Relaxed surfaces of NMg10 (C2/m)

Miller indices refer to the conventional cell with roughly a = 5.5 Å, b = 15.9 Å, c = 5.2 Å, beta = 90.2°. A slab's termination, or an adsorbate's site, needn't be the most stable one. Unless it was free, the lattice is the bulk crystal's, which may come from another functional.

A (001) slab (20 Mg and 2 N atoms), relaxed in r2SCAN:
22
Lattice="5.5063 0 0 2.7532 7.8701 0 0 0 22.1224" pbc="T T F"
Mg 3.637 3.211 7.092
Mg 6.391 4.659 7.092
Mg 3.821 0 7.203
Mg 0.99 1.561 7.271
Mg 3.743 6.309 7.271
N 0.075 0 8.369
Mg 4.679 1.503 9.689
Mg 7.432 6.367 9.689
Mg 1.774 0 9.751
Mg 1.975 3.2 9.783
Mg 4.729 4.67 9.783
Mg 3.697 3.2 12.339
Mg 6.45 4.67 12.339
Mg 3.898 0 12.371
Mg 0.993 1.503 12.433
Mg 3.746 6.367 12.433
N 0.091 0 13.753
Mg 1.851 0 14.92
Mg 4.682 1.561 14.851
Mg 7.435 6.309 14.851
Mg 2.035 3.211 15.031
Mg 4.788 4.659 15.031

A (15-1) slab (50 Mg and 5 N atoms), relaxed in r2SCAN:
55
Lattice="7.6014 0 0 2.4704 12.2473 0 0 0 24.5493" pbc="T T F"
Mg 5.806 1.523 7.313
Mg 7.704 3.829 7.313
Mg 2.256 6.282 7.305
Mg 4.333 8.736 7.293
Mg 6.382 11.155 7.277
Mg 3.526 3.431 7.513
N 5.628 3.597 7.475
Mg 5.367 5.681 7.555
Mg 7.398 8.215 7.65
Mg 9.395 10.688 7.597
Mg 1.433 0.912 7.733
Mg 5.786 3.449 9.607
Mg 2.31 8.345 9.642
Mg 3.703 0.925 9.686
Mg 7.881 5.934 9.705
Mg 4.246 10.864 9.661
N 1.584 0.741 9.871
Mg 7.07 0.543 10.023
Mg 1.389 2.859 10.034
Mg 3.322 5.387 10.14
Mg 5.338 7.769 10.058
Mg 7.428 10.272 10.141
Mg 1.768 0.553 11.987
Mg 5.857 5.452 12.046
Mg 3.857 3.052 12.072
Mg 7.804 7.999 12.091
Mg 2.127 10.309 12.116
N 7.601 10.115 12.275
Mg 5.475 9.921 12.434
Mg 6.876 2.53 12.503
Mg 1.274 4.93 12.478
Mg 7.398 12.23 12.458
Mg 3.363 7.429 12.562
Mg 1.809 2.595 14.41
Mg 7.775 9.958 14.408
Mg 7.395 0.213 14.492
Mg 3.742 5.123 14.515
Mg 5.662 7.439 14.527
N 3.547 7.241 14.678
Mg 4.851 2.048 14.844
Mg 6.946 4.533 14.942
Mg 1.428 7.057 14.863
Mg 3.355 9.366 14.888
Mg 5.291 11.885 14.907
Mg 3.698 7.07 16.817
Mg 7.805 12.015 16.899
Mg 7.366 2.302 16.994
Mg 1.605 4.552 17.036
Mg 5.808 9.542 16.953
N 7.105 4.385 17.075
Mg 2.875 1.7 17.244
Mg 5.029 4.153 17.236
Mg 6.927 6.459 17.236
Mg 8.821 9.074 17.272
Mg 3.268 11.493 17.256

A (201) slab (50 Mg and 5 N atoms), relaxed in r2SCAN:
55
Lattice="9.8014 0 0 2.8373 9.3818 0 0 0 24.7513" pbc="T T F"
Mg 9.568 0.315 7.344
Mg 2.313 2.099 7.281
Mg 4.964 4.004 7.303
Mg 7.37 5.789 7.303
Mg 9.96 7.775 7.281
N 7.03 3.734 7.488
Mg 1.972 5.206 7.549
Mg 7.085 9.001 7.549
Mg 6.763 1.651 7.572
Mg 9.101 3.387 7.572
Mg 4.493 7.151 7.808
Mg 6.883 3.932 9.612
Mg 1.835 0.069 9.745
Mg 4.328 1.993 9.73
Mg 9.479 5.816 9.73
Mg 12.041 7.646 9.745
N 4.348 7.346 9.933
Mg 1.488 3.317 10.033
Mg 9.033 8.918 10.033
Mg 4.036 5.249 10.145
Mg 6.446 7.038 10.145
Mg 8.773 1.385 10.262
Mg 4.161 7.599 12.059
Mg 3.921 0.098 12.229
Mg 6.485 1.942 12.151
Mg 8.903 3.737 12.151
Mg 11.41 5.657 12.229
N 8.593 1.628 12.376
Mg 3.464 3.158 12.522
Mg 8.613 6.981 12.522
Mg 0.899 1.314 12.6
Mg 11.12 8.901 12.6
Mg 6.061 5.039 12.692
Mg 8.412 1.871 14.489
Mg 3.776 5.6 14.606
Mg 6.185 7.389 14.606
Mg 1.189 3.72 14.718
Mg 8.734 9.321 14.718
N 5.874 5.292 14.818
Mg 3.057 1.264 15.021
Mg 5.55 3.187 15.007
Mg 7.982 4.992 15.007
Mg 10.545 6.822 15.021
Mg 3.339 8.706 15.139
Mg 5.729 5.487 16.944
Mg 0.622 1.605 17.179
Mg 3.137 3.637 17.202
Mg 8.25 7.432 17.202
Mg 10.922 9.251 17.179
N 3.192 8.904 17.263
Mg 7.618 2.942 17.408
Mg 2.852 6.849 17.449
Mg 5.257 8.634 17.449
Mg 5.071 1.158 17.47
Mg 10.063 4.863 17.47
